Relaxed structures: Cmc21 Gd3GaO6(110) on Cmc21 Si2N2O(100)

2 cells of Gd3GaO6(110) on 3 of Si2N2O(100), with [001] along [010]; the film is strained by +1.9% and +0.8% in the plane and −0.9% along its normal. The learned potential PET-MAD placed the film on the substrate, for up to three pairs of terminations. DFT then relaxed up to 6 Å on each side of the interface, with the rest of the substrate held and the rest of the film rigid, and the same atoms of each slab alone.

The interface (12 Ga, 36 Gd, 60 N, 102 O and 60 Si atoms), relaxed in r2SCAN+rVV10:
270
Lattice="0 5.4893 0 -14.5465 0 0 0 0 56" pbc="T T F"
O -14.207 1.614 6.891
O -9.358 1.614 6.891
O -4.509 1.614 6.891
Si -14.489 1.877 8.36
Si -9.64 1.877 8.36
Si -4.791 1.877 8.36
N -11.33 2.065 8.932
N -6.482 2.065 8.932
N -1.633 2.065 8.932
Si -12.147 3.494 8.918
Si -7.298 3.494 8.918
Si -2.449 3.494 8.918
N -13.787 3.452 8.956
N -8.938 3.452 8.956
N -4.09 3.452 8.956
N -11.344 4.841 9.45
N -6.495 4.841 9.45
N -1.646 4.841 9.45
N -13.801 0.736 9.548
N -8.952 0.736 9.548
N -4.103 0.736 9.548
Si -12.135 0.851 9.85
Si -7.286 0.851 9.85
Si -2.437 0.851 9.85
Si -14.516 4.72 9.858
Si -9.667 4.72 9.858
Si -4.818 4.72 9.858
O -11.84 1.145 11.423
O -6.991 1.145 11.423
O -2.143 1.145 11.423
O -14.323 4.321 11.423
O -9.474 4.321 11.423
O -4.625 4.321 11.423
Si -12.123 0.83 12.992
Si -7.274 0.83 12.992
Si -2.425 0.83 12.992
Si -9.699 4.659 12.992
Si -4.85 4.659 12.992
Si -0.001 4.659 12.992
N -13.797 0.682 13.354
N -8.948 0.682 13.354
N -4.1 0.682 13.354
N -11.373 4.807 13.354
N -6.524 4.807 13.354
N -1.675 4.807 13.354
N -11.373 2.062 13.931
N -6.524 2.062 13.931
N -1.675 2.062 13.931
N -13.797 3.427 13.931
N -8.948 3.427 13.931
N -4.1 3.427 13.931
Si -9.699 1.915 14.294
Si -4.85 1.915 14.294
Si -0.001 1.915 14.294
Si -12.123 3.575 14.294
Si -7.274 3.575 14.294
Si -2.425 3.575 14.294
O -14.292 1.574 15.861
O -9.443 1.574 15.861
O -4.594 1.574 15.861
O -11.867 3.915 15.861
O -7.019 3.915 15.861
O -2.17 3.915 15.861
Si -9.699 1.915 17.429
Si -4.85 1.915 17.429
Si -0.001 1.915 17.429
Si -12.123 3.575 17.429
Si -7.274 3.575 17.429
Si -2.425 3.575 17.429
N -11.373 2.062 17.792
N -6.524 2.062 17.792
N -1.675 2.062 17.792
N -13.797 3.427 17.792
N -8.948 3.427 17.792
N -4.1 3.427 17.792
N -13.797 0.682 18.368
N -8.948 0.682 18.368
N -4.1 0.682 18.368
N -11.373 4.807 18.368
N -6.524 4.807 18.368
N -1.675 4.807 18.368
Si -12.123 0.83 18.731
Si -7.274 0.83 18.731
Si -2.425 0.83 18.731
Si -9.699 4.659 18.731
Si -4.85 4.659 18.731
Si -0.001 4.659 18.731
O -11.867 1.171 20.299
O -7.019 1.171 20.299
O -2.17 1.171 20.299
O -14.292 4.319 20.299
O -9.443 4.319 20.299
O -4.594 4.319 20.299
Si -12.123 0.83 21.866
Si -7.274 0.83 21.866
Si -2.425 0.83 21.866
Si -9.699 4.659 21.866
Si -4.85 4.659 21.866
Si -0.001 4.659 21.866
N -13.797 0.682 22.229
N -8.948 0.682 22.229
N -4.1 0.682 22.229
N -11.373 4.807 22.229
N -6.524 4.807 22.229
N -1.675 4.807 22.229
N -11.373 2.062 22.806
N -6.524 2.062 22.806
N -1.675 2.062 22.806
N -13.797 3.427 22.806
N -8.948 3.427 22.806
N -4.1 3.427 22.806
Si -9.699 1.915 23.168
Si -4.85 1.915 23.168
Si -0.001 1.915 23.168
Si -12.123 3.575 23.168
Si -7.274 3.575 23.168
Si -2.425 3.575 23.168
O -9.423 1.546 24.747
O -14.283 1.558 24.699
O -7.024 3.926 24.718
O -2.245 3.926 24.749
O -11.821 3.973 24.719
O -4.582 1.578 24.762
Si -0.052 1.977 26.223
Si -7.289 3.509 26.247
Si -9.71 1.88 26.314
Si -12.14 3.65 26.276
Si -2.447 3.556 26.329
Si -4.83 1.822 26.363
N -6.552 1.991 26.615
N -1.72 2.022 26.607
N -11.361 2.141 26.645
N -13.822 3.486 26.553
N -8.952 3.398 26.685
N -4.104 3.346 26.806
N -13.807 0.783 27.118
N -6.579 4.717 27.207
N -1.632 4.759 27.263
N -11.439 4.904 27.283
N -8.993 0.649 27.354
N -4.124 0.572 27.374
Si -14.468 4.763 27.535
Si -7.259 0.747 27.591
Si -12.197 0.992 27.618
Si -9.787 4.601 27.645
Si -2.389 0.785 27.703
Si -4.933 4.541 27.743
O -13.917 4.545 29.042
O -6.862 1.041 29.117
O -12.237 1.664 29.121
O -1.927 1.187 29.157
O -9.722 3.934 29.187
O -5.287 4.009 29.291
Gd -7.585 3.117 29.769
Gd -0.784 2.998 29.865
Ga -11.21 2.957 30.147
O -2.581 4.076 30.07
Ga -4.061 3.215 30.564
O -4.052 1.469 30.886
Gd -13.213 0.289 31.13
Gd -5.918 0.371 31.257
O -11.023 1.677 31.377
O -7.897 1.698 31.383
O -11.51 4.285 31.377
O -0.523 1.557 31.461
O -7.619 4.354 31.5
Gd -2.264 0.125 31.748
O -0.234 4.292 31.665
Gd -9.536 0.135 31.883
O -4.542 4.214 32.05
O -12.968 1.275 33.151
O -5.745 1.449 33.192
Gd -7.752 2.808 33.347
Gd -0.499 2.775 33.355
O -2.433 1.524 33.616
Gd -11.352 2.852 33.616
O -9.531 4.251 33.642
O -9.6 1.504 33.667
O -2.197 4.266 33.698
Gd -4.056 2.995 33.956
O -13.313 4.005 34.473
O -6.15 4.077 34.556
Ga -13.193 0.344 34.731
Ga -5.929 0.398 34.717
O -7.429 1.325 35.293
O -0.156 1.325 35.293
Gd -9.433 0.196 35.419
Gd -2.16 0.196 35.419
O -11.868 1.133 35.771
O -4.595 1.133 35.771
O -11.084 3.888 36.265
O -3.811 3.888 36.265
Gd -13.545 2.907 36.62
Gd -6.271 2.907 36.62
O -8.248 4.057 36.75
O -0.975 4.057 36.75
Ga -9.759 3.11 37.35
Ga -2.486 3.11 37.35
O -9.611 1.264 37.504
O -2.337 1.264 37.504
Gd -11.653 0.172 38.068
Gd -4.38 0.172 38.068
O -13.553 1.44 38.277
O -6.28 1.44 38.277
O -13.253 4.192 38.46
O -5.98 4.192 38.46
Gd -7.936 5.436 38.752
Gd -0.663 5.436 38.752
O -10.005 4.106 38.92
O -2.731 4.106 38.92
O -11.321 1.344 40.013
O -4.048 1.344 40.013
Gd -13.409 2.678 40.186
Gd -6.136 2.678 40.186
O -8.099 1.448 40.479
O -0.826 1.448 40.479
O -7.789 4.189 40.664
O -0.516 4.189 40.664
Gd -9.699 2.961 40.869
Gd -2.426 2.961 40.869
O -11.789 4.024 41.429
O -4.516 4.024 41.429
Ga -11.579 0.364 41.583
Ga -4.306 0.364 41.583
O -13.088 1.325 42.189
O -5.814 1.325 42.189
Gd -7.818 0.196 42.315
Gd -0.545 0.196 42.315
O -10.254 1.133 42.667
O -2.98 1.133 42.667
O -9.469 3.888 43.161
O -2.196 3.888 43.161
Gd -11.93 2.907 43.516
Gd -4.656 2.907 43.516
O -13.907 4.057 43.647
O -6.634 4.057 43.647
Ga -8.144 3.11 44.246
Ga -0.871 3.11 44.246
O -7.974 1.277 44.373
O -0.701 1.277 44.373
Gd -10.054 0.2 44.972
Gd -2.78 0.2 44.972
O -11.94 1.434 45.114
O -4.667 1.434 45.114
O -11.668 4.195 45.361
O -4.395 4.195 45.361
Gd -13.589 5.436 45.578
Gd -6.316 5.436 45.578
O -8.38 4.152 45.756
O -1.107 4.152 45.756
O -9.793 1.444 46.839
O -2.52 1.444 46.839
Gd -11.758 2.729 47.098
Gd -4.484 2.729 47.098
O -13.758 1.535 47.162
O -6.485 1.535 47.162
Gd -8.268 2.913 47.61
Gd -0.995 2.913 47.61
O -13.548 4.204 47.71
O -6.275 4.204 47.71
O -10.075 4.12 48.171
O -2.802 4.12 48.171
Ga -9.964 0.432 48.494
Ga -2.691 0.432 48.494
Gd -13.583 0.416 48.944
Gd -6.31 0.416 48.944
O -11.581 1.212 48.949
O -4.308 1.212 48.949
O -8.379 1.106 49.211
O -1.106 1.106 49.211

The strained slab of Cmc21 Gd3GaO6(110) alone (12 Ga, 36 Gd and 72 O atoms), relaxed in r2SCAN+rVV10:
120
Lattice="0 5.4893 0 -14.5465 0 0 0 0 33.6" pbc="T T F"
O -12.97 3.86 6.97
O -5.697 3.86 6.97
Gd -7.791 3.14 7.202
Gd -0.518 3.14 7.202
O -9.797 3.989 7.216
O -2.523 3.989 7.216
Ga -11.392 3.19 7.703
Ga -4.119 3.19 7.703
O -11.257 1.395 8.035
O -3.984 1.395 8.035
O -7.801 1.466 8.513
O -0.528 1.466 8.513
Gd -13.09 0.177 8.591
Gd -5.817 0.177 8.591
O -7.615 4.268 9.001
O -0.342 4.268 9.001
Gd -9.601 5.474 9.119
Gd -2.327 5.474 9.119
O -11.576 4.165 9.371
O -4.303 4.165 9.371
O -12.963 1.367 10.503
O -5.69 1.367 10.503
Gd -7.749 2.696 10.635
Gd -0.476 2.696 10.635
O -9.669 1.463 10.883
O -2.395 1.463 10.883
O -9.414 4.196 11.1
O -2.14 4.196 11.1
Gd -11.306 2.952 11.279
Gd -4.032 2.952 11.279
O -13.396 4.028 11.861
O -6.122 4.028 11.861
Ga -13.206 0.359 12.046
Ga -5.932 0.359 12.046
O -7.434 1.319 12.621
O -0.16 1.319 12.621
Gd -9.438 0.191 12.747
Gd -2.164 0.191 12.747
O -11.873 1.127 13.099
O -4.6 1.127 13.099
O -11.088 3.882 13.593
O -3.815 3.882 13.593
Gd -13.549 2.901 13.948
Gd -6.276 2.901 13.948
O -8.253 4.052 14.079
O -0.98 4.052 14.079
Ga -9.764 3.105 14.678
Ga -2.49 3.105 14.678
O -9.615 1.258 14.832
O -2.342 1.258 14.832
Gd -11.657 0.166 15.396
Gd -4.384 0.166 15.396
O -13.558 1.434 15.605
O -6.285 1.434 15.605
O -13.257 4.186 15.789
O -5.984 4.186 15.789
Gd -7.94 5.431 16.081
Gd -0.667 5.431 16.081
O -10.009 4.1 16.248
O -2.736 4.1 16.248
O -11.325 1.338 17.341
O -4.052 1.338 17.341
Gd -13.413 2.672 17.514
Gd -6.14 2.672 17.514
O -8.104 1.443 17.807
O -0.831 1.443 17.807
O -7.793 4.183 17.993
O -0.52 4.183 17.993
Gd -9.704 2.955 18.197
Gd -2.43 2.955 18.197
O -11.794 4.019 18.757
O -4.52 4.019 18.757
Ga -11.584 0.359 18.911
Ga -4.311 0.359 18.911
O -13.092 1.319 19.517
O -5.819 1.319 19.517
Gd -7.823 0.191 19.643
Gd -0.549 0.191 19.643
O -10.258 1.127 19.995
O -2.985 1.127 19.995
O -9.473 3.882 20.489
O -2.2 3.882 20.489
Gd -11.934 2.901 20.844
Gd -4.661 2.901 20.844
O -13.911 4.052 20.975
O -6.638 4.052 20.975
Ga -8.149 3.105 21.574
Ga -0.875 3.105 21.574
O -7.978 1.271 21.701
O -0.705 1.271 21.701
Gd -10.058 0.195 22.3
Gd -2.785 0.195 22.3
O -11.945 1.428 22.442
O -4.671 1.428 22.442
O -11.672 4.19 22.689
O -4.399 4.19 22.689
Gd -13.593 5.43 22.907
Gd -6.32 5.43 22.907
O -8.385 4.146 23.084
O -1.112 4.146 23.084
O -9.797 1.438 24.167
O -2.524 1.438 24.167
Gd -11.762 2.723 24.426
Gd -4.489 2.723 24.426
O -13.763 1.53 24.49
O -6.489 1.53 24.49
Gd -8.273 2.907 24.938
Gd -0.999 2.907 24.938
O -13.553 4.198 25.038
O -6.28 4.198 25.038
O -10.079 4.115 25.5
O -2.806 4.115 25.5
Ga -9.969 0.427 25.822
Ga -2.696 0.427 25.822
Gd -13.588 0.41 26.273
Gd -6.315 0.41 26.273
O -11.586 1.206 26.277
O -4.313 1.206 26.277
O -8.384 1.1 26.539
O -1.111 1.1 26.539
